Relaxed structures from a DFT study of these cases:
- an O vacancy near the interface of amorphous HfO2 on amorphous InGa3Zn2O8
- an O vacancy with added H near the interface of amorphous HfO2 on amorphous InGa3Zn2O8

They can include metastable forms and reference structures, such as a clean host or a free molecule. Learned potentials proposed many of the starting structures, and made any amorphous part.

A periodic cell (Ga30Hf40In10O160Zn20), relaxed in r2SCAN:
260
Lattice="11 0 0 0 11 0 0 0 25.96" pbc="T T T"
Ga 0.88 4.883 0.217
O 0.636 1.408 0.462
Ga 1.869 9.339 0.572
O 4.431 10.937 0.648
O 4.579 5.707 0.713
O 0.672 7.96 0.757
O 3.519 8.439 0.905
Zn 4.869 1.848 0.985
O 10.295 5.82 0.979
In 9.697 2.423 1.064
O 7.7 9.96 1.329
O 1.883 5.565 1.67
O 7.251 5.842 1.723
Zn 7.315 0.831 1.8
Zn 7.166 7.95 1.806
In 9.794 9.851 1.889
O 1.024 10.342 1.909
O 3.224 1.966 2.092
Zn 5.809 4.54 2.132
Ga 4.596 9.763 2.122
Ga 1.437 1.31 2.181
O 6.277 2.591 2.159
Ga 0.519 6.798 2.3
O 9.15 7.806 2.306
Zn 2.728 3.835 2.409
O 9.35 0.882 2.508
O 8.918 3.664 2.545
In 3.509 6.804 2.452
O 0.844 3.147 2.572
Ga 8.961 5.527 2.571
O 5.351 8.079 2.812
O 5.82 0.038 3.067
O 1.71 7.87 3.209
O 4.203 4.798 3.303
O 3.352 10.17 3.423
O 10.642 5.778 3.59
Zn 4.111 1.011 3.676
Zn 7.617 2.81 3.697
Ga 1.498 9.694 3.718
O 1.18 0.741 4.035
O 10.339 9.653 4.04
Ga 0.393 4.15 4.091
O 8.199 6.054 4.276
In 9.136 7.922 4.519
In 10.095 0.815 4.572
Ga 6.772 10.637 4.583
O 3.693 6.952 4.689
Ga 5.564 7.839 4.693
O 7.18 8.866 4.722
O 8.03 0.991 5.029
O 10.334 2.986 5.079
O 6.637 3.604 5.103
O 1.873 4.706 5.121
Ga 3.714 5.073 5.115
O 3.701 2.033 5.184
Ga 7.332 5.195 5.623
O 1.697 9.42 5.597
O 5.928 6.371 5.745
Ga 2.84 8.053 5.909
In 1.978 1.161 5.975
O 5.899 0.203 6.109
Zn 5.141 2.808 6.157
O 4.621 8.699 6.32
O 9.849 7.804 6.48
O 10.83 0.319 6.619
Zn 0.044 9.299 6.664
O 4.11 4.443 6.84
Ga 7.483 1.077 6.894
Ga 10.491 3.257 6.894
Zn 1.685 5.147 7.102
O 1.246 2.695 7.236
Ga 4.754 10.323 7.232
O 8.116 5.222 7.321
O 2.117 7.14 7.309
O 3.064 0.067 7.445
O 10.776 4.991 7.407
Zn 5.68 7.272 7.41
O 6.338 2.334 7.638
Ga 9.572 6.399 7.631
O 9.128 2.257 7.682
O 8.279 10.707 7.953
Ga 9.934 0.516 8.317
O 7.167 7.725 8.497
In 7.719 3.625 8.716
O 0.307 9.767 8.716
Ga 4.322 4.564 8.752
O 4.545 6.554 8.817
Ga 2.134 10.251 8.84
O 5.708 10.444 8.815
Zn 1.989 2.317 8.906
O 2.442 5.181 9.137
Ga 2.789 7.197 9.056
Ga 7.407 9.429 9.12
Zn 5.476 1.472 9.332
O 3.889 2.769 9.32
O 3.443 9.057 9.336
O 9.97 6.976 9.363
O 6.042 4.602 9.679
O 2.081 0.635 10.032
O 7.173 2.024 10.142
Ga 10.694 8.588 10.127
O 9.87 1.008 10.162
In 6.222 6.697 10.231
O 1.476 7.574 10.328
O 8.875 9.317 10.422
O 0.983 2.946 10.503
O 8.797 4.24 10.56
Ga 4.656 9.866 10.603
Ga 1.635 4.658 10.699
O 6.226 8.866 10.822
Ga 9.422 6.013 10.852
Zn 0.545 0.372 11.129
O 4.837 0.632 11.077
Ga 8.241 0.896 11.131
In 3.315 1.981 11.369
Zn 7.035 3.529 11.522
O 0.075 5.289 11.482
O 7.904 6.799 11.491
In 10.198 2.96 11.668
O 0.499 9.503 11.723
O 3.047 4.077 11.809
O 4.74 6.713 11.76
Ga 1.949 8.292 11.989
Ga 7.854 8.747 12.004
O 3.609 9.237 12.218
O 7.577 10.702 12.344
Ga 4.319 5.154 12.52
O 10.363 7.303 12.495
O 8.259 2.234 12.563
O 10.744 1.052 12.75
O 5.855 4.158 12.845
O 2.119 6.684 12.953
Zn 5.216 8.098 13.041
O 2.527 1.063 13.05
O 9.572 8.279 13.261
O 0.475 3.661 13.382
Hf 0.338 5.675 13.545
Zn 10.348 10.163 13.462
O 7.008 8.287 13.622
Zn 3.129 10.338 13.786
Hf 7.194 0.824 14.07
Hf 1.059 1.871 14.179
O 5.41 1.999 14.436
O 4.106 5.353 14.424
Zn 8.26 7.071 14.44
O 1.843 8.788 14.43
O 9.536 5.525 14.533
Hf 3.003 7.103 14.832
O 8.719 10.678 14.758
Hf 5.526 3.991 14.912
O 4.674 8.191 14.965
O 0.376 0.039 15.171
O 1.355 5.863 15.305
O 5.94 10.714 15.322
O 8.021 2.185 15.403
O 10.528 2.407 15.475
O 2.456 2.448 15.552
O 7.09 4.964 15.63
O 3.125 10.741 15.695
Hf 9.117 3.932 15.751
Hf 9.582 0.813 16.143
Hf 4.509 1.163 16.108
O 7.817 7.655 16.298
Hf 1.363 9.618 16.291
Hf 6.113 8.915 16.369
O 4.825 3.333 16.673
O 10.838 7.962 16.687
O 2.565 7.652 16.772
O 0.089 4.245 16.976
Hf 0.883 6.295 17.245
Hf 1.893 3.106 17.323
O 5.388 7.2 17.449
O 8.645 4.485 17.549
O 10.309 10.377 17.495
O 5.868 1.145 17.623
Hf 6.992 5.863 17.601
O 7.584 9.843 17.705
Hf 9.142 8.512 17.766
O 9.28 1.832 17.932
O 3.356 1.796 18.023
O 5.04 9.636 18.041
O 2.184 10.014 18.041
O 2.313 4.934 18.115
O 0.763 1.946 18.5
Hf 3.7 8.092 18.495
Hf 5.27 2.827 18.727
Hf 10.123 3.646 18.841
O 6.073 4.678 18.84
O 8.249 6.93 18.76
O 10.796 5.771 18.938
O 1.662 7.511 19.089
Hf 10.092 0.478 19.244
Hf 6.439 10.938 19.211
Hf 2.751 0.415 19.442
O 10.164 8.456 19.545
O 6.931 2.085 19.767
O 3.875 6.498 19.793
O 4.675 0.917 20.047
O 8.842 4.5 20.138
Hf 1.784 5.65 20.055
O 8.402 10.76 20.084
O 3.317 9.442 20.17
O 0.792 10.86 20.221
O 0.739 3.914 20.335
O 4.326 3.49 20.439
O 9.839 2.104 20.513
Hf 9.482 6.457 20.456
Hf 0.938 8.811 20.583
O 6.187 9.748 20.968
O 2.395 1.688 21.119
Hf 7.697 3.202 21.254
Hf 4.701 5.341 21.305
O 0.414 6.802 21.331
O 8.118 7.681 21.333
Hf 0.561 2.296 21.575
O 6.668 4.911 21.786
Hf 8.139 9.62 21.822
O 2.649 5.569 21.852
Hf 4.417 9.054 21.921
O 10.325 9.481 21.947
Hf 4.264 2.028 22.014
O 5.337 7.184 22.089
O 2.302 8.451 22.188
O 9.141 5.621 22.399
O 6.274 2.15 22.481
O 4.23 10.98 22.535
O 4.283 3.983 22.935
Hf 7.284 6.647 22.934
O 8.726 2.821 22.971
O 0.506 3.481 23.161
Hf 1.651 6.797 23.166
O 0.465 0.94 23.264
O 7.298 8.664 23.507
O 8.71 10.76 23.488
Hf 10.686 10.158 23.778
Hf 9.657 4.408 23.927
O 3.197 1.741 24.043
O 0.322 8.213 23.998
O 4.322 8.938 24.049
Hf 7.153 2.166 24.397
O 5.863 5.916 24.446
O 3.159 6.367 24.427
O 0.33 5.803 24.536
O 6.111 0.293 24.62
Hf 3.956 10.881 24.584
Hf 1.298 2.195 24.71
O 8.573 6.428 24.678
Hf 4.188 4.466 24.851
O 1.955 10.33 24.992
O 8.075 3.866 25.134
Hf 7.529 9.964 25.177
O 5.47 2.971 25.385
Hf 4.713 7.447 25.369
O 2.362 3.833 25.538
Hf 10.197 7.372 25.457
O 9.627 9.408 25.529
O 10.705 3.51 25.552
Zn 7.24 5.453 25.831
O 8.232 1.207 25.866
O 6.403 8.321 25.935
